Relaxed structures: Fm-3m KBr(100) on P42/mnm SnO2(100)

3 cells of KBr(100) on 4 of SnO2(100), with [001] along [001]; the film is strained by −2.1% and −3.2% in the plane and +0.6% along its normal. The learned potential PET-MAD placed the film on the substrate, for up to three pairs of terminations. DFT then relaxed up to 6 Å on each side of the interface, with the rest of the substrate held and the rest of the film rigid, and the same atoms of each slab alone.

The interface (18 Br, 18 K, 64 O and 32 Sn atoms), relaxed in r2SCAN+rVV10:
132
Lattice="-6.4097 0 0 -3.2048 -9.5039 0 0 0 51.2" pbc="T T F"
O -6.411 -7.779 6.616
O -3.206 -7.779 6.616
O -6.411 -3.027 6.616
O -3.206 -3.027 6.616
Sn -8.013 -7.183 7.65
Sn -4.808 -7.183 7.65
Sn -4.808 -2.431 7.65
Sn -1.603 -2.431 7.65
O -6.41 -6.079 8.509
O -3.205 -6.079 8.509
O -6.41 -1.327 8.509
O -3.205 -1.327 8.509
O -8.013 -8.531 9.167
O -4.809 -8.531 9.167
O -4.809 -3.779 9.167
O -1.604 -3.779 9.167
Sn -6.411 -9.499 10.052
Sn -3.206 -9.499 10.052
Sn -6.411 -4.747 10.052
Sn -3.206 -4.747 10.052
O -8.013 -5.681 10.96
O -4.809 -5.681 10.96
O -4.809 -0.93 10.96
O -1.604 -0.93 10.96
O -6.41 -8.053 11.511
O -3.205 -8.053 11.511
O -6.41 -3.301 11.511
O -3.205 -3.301 11.511
Sn -8.012 -7.128 12.424
Sn -4.807 -7.128 12.424
Sn -4.807 -2.376 12.424
Sn -1.602 -2.376 12.424
O -6.41 -6.204 13.348
O -3.205 -6.204 13.348
O -6.41 -1.452 13.348
O -3.205 -1.452 13.348
O -8.012 -8.58 13.876
O -4.807 -8.58 13.876
O -4.807 -3.828 13.876
O -1.602 -3.828 13.876
Sn -6.41 -4.752 14.8
Sn -3.205 -4.752 14.8
Sn -3.205 0 14.8
Sn 0 0 14.8
O -8.012 -5.676 15.723
O -4.807 -5.676 15.723
O -4.807 -0.923 15.723
O -1.602 -0.923 15.723
O -6.41 -8.052 16.252
O -3.205 -8.052 16.252
O -6.41 -3.3 16.252
O -3.205 -3.3 16.252
Sn -8.012 -7.128 17.176
Sn -4.807 -7.128 17.176
Sn -4.807 -2.376 17.176
Sn -1.602 -2.376 17.176
O -6.41 -6.204 18.1
O -3.205 -6.204 18.1
O -6.41 -1.452 18.1
O -3.205 -1.452 18.1
O -8.012 -8.58 18.628
O -4.807 -8.58 18.628
O -4.807 -3.828 18.628
O -1.602 -3.828 18.628
Sn -6.41 -4.752 19.552
Sn -3.205 -4.752 19.552
Sn -3.205 0 19.552
Sn 0 0 19.552
O -8.012 -5.674 20.444
O -4.807 -5.674 20.444
O -4.805 -0.934 20.482
O -1.605 -0.934 20.482
O -3.205 -8.058 21
O -6.41 -8.047 20.987
O -6.41 -3.32 21.04
O -3.205 -3.313 21.029
Sn -7.997 -7.107 21.898
Sn -4.822 -7.106 21.897
Sn -4.8 -2.388 21.947
Sn -1.61 -2.388 21.947
O -3.205 -6.16 22.737
O -6.41 -6.117 22.791
O -6.41 -1.438 22.842
O -3.205 -1.405 22.864
O -8.004 -8.466 23.406
O -4.815 -8.466 23.406
O -4.774 -3.716 23.505
O -1.636 -3.715 23.505
Sn -3.205 -4.921 24.3
Sn -6.41 -0.016 24.252
Sn -3.204 -0.005 24.337
Sn -6.41 -4.754 24.381
O -8.012 -5.631 25.254
O -4.807 -5.63 25.253
O -4.833 -0.521 25.401
O -1.575 -0.521 25.402
Br -6.41 -3.139 26.673
K -6.409 -6.259 27.695
K -3.205 -3.005 27.801
K -3.204 -9.399 27.865
Br -6.409 -9.379 28.239
Br -3.204 -6.183 28.216
Br -3.205 -2.999 31.189
Br -3.205 -9.404 31.281
K -3.205 -6.208 31.335
Br -6.409 -6.134 31.277
K -6.41 -9.303 31.361
K -6.41 -3.024 31.373
Br -6.41 -9.342 34.596
K -3.205 -9.342 34.596
K -6.41 -6.174 34.596
Br -3.205 -6.174 34.596
Br -6.41 -3.006 34.596
K -3.205 -3.006 34.596
K -6.41 -9.342 37.887
Br -3.205 -9.342 37.887
Br -6.41 -6.174 37.887
K -3.205 -6.174 37.887
K -6.41 -3.006 37.887
Br -3.205 -3.006 37.887
Br -6.401 -9.336 41.168
K -3.195 -9.337 41.178
K -6.4 -6.169 41.178
Br -3.196 -6.168 41.168
Br -6.401 -3 41.168
K -3.195 -3.001 41.178
K -6.406 -9.34 44.445
K -3.201 -6.172 44.445
K -6.406 -3.004 44.445
Br -3.2 -9.338 44.471
Br -6.405 -6.17 44.471
Br -3.2 -3.002 44.471

The strained slab of Fm-3m KBr(100) alone (18 Br and 18 K atoms), relaxed in r2SCAN+rVV10:
36
Lattice="-6.4097 0 0 -3.2048 -9.5039 0 0 0 30.24" pbc="T T F"
Br -6.403 -9.294 6.896
K -3.199 -9.293 6.929
K -6.404 -6.126 6.907
Br -3.199 -6.125 6.889
Br -6.403 -2.955 6.889
K -3.199 -2.959 6.937
K -6.406 -9.293 10.19
Br -3.202 -9.296 10.204
Br -6.407 -6.126 10.183
K -3.201 -6.129 10.187
K -6.406 -2.961 10.18
Br -3.201 -2.958 10.21
Br -6.412 -9.296 13.476
K -3.208 -9.296 13.476
K -6.412 -6.128 13.476
Br -3.208 -6.128 13.476
Br -6.412 -2.961 13.476
K -3.208 -2.961 13.476
K -6.412 -9.296 16.767
Br -3.208 -9.296 16.767
Br -6.412 -6.128 16.767
K -3.208 -6.128 16.767
K -6.412 -2.961 16.767
Br -3.208 -2.961 16.767
Br -6.404 -9.291 20.048
Br -3.199 -6.123 20.048
Br -6.404 -2.955 20.048
K -3.198 -9.292 20.058
K -6.402 -6.124 20.058
K -3.198 -2.956 20.058
K -6.408 -9.294 23.325
K -3.204 -6.127 23.325
K -6.408 -2.959 23.325
Br -3.203 -9.293 23.352
Br -6.408 -6.125 23.352
Br -3.203 -2.957 23.352
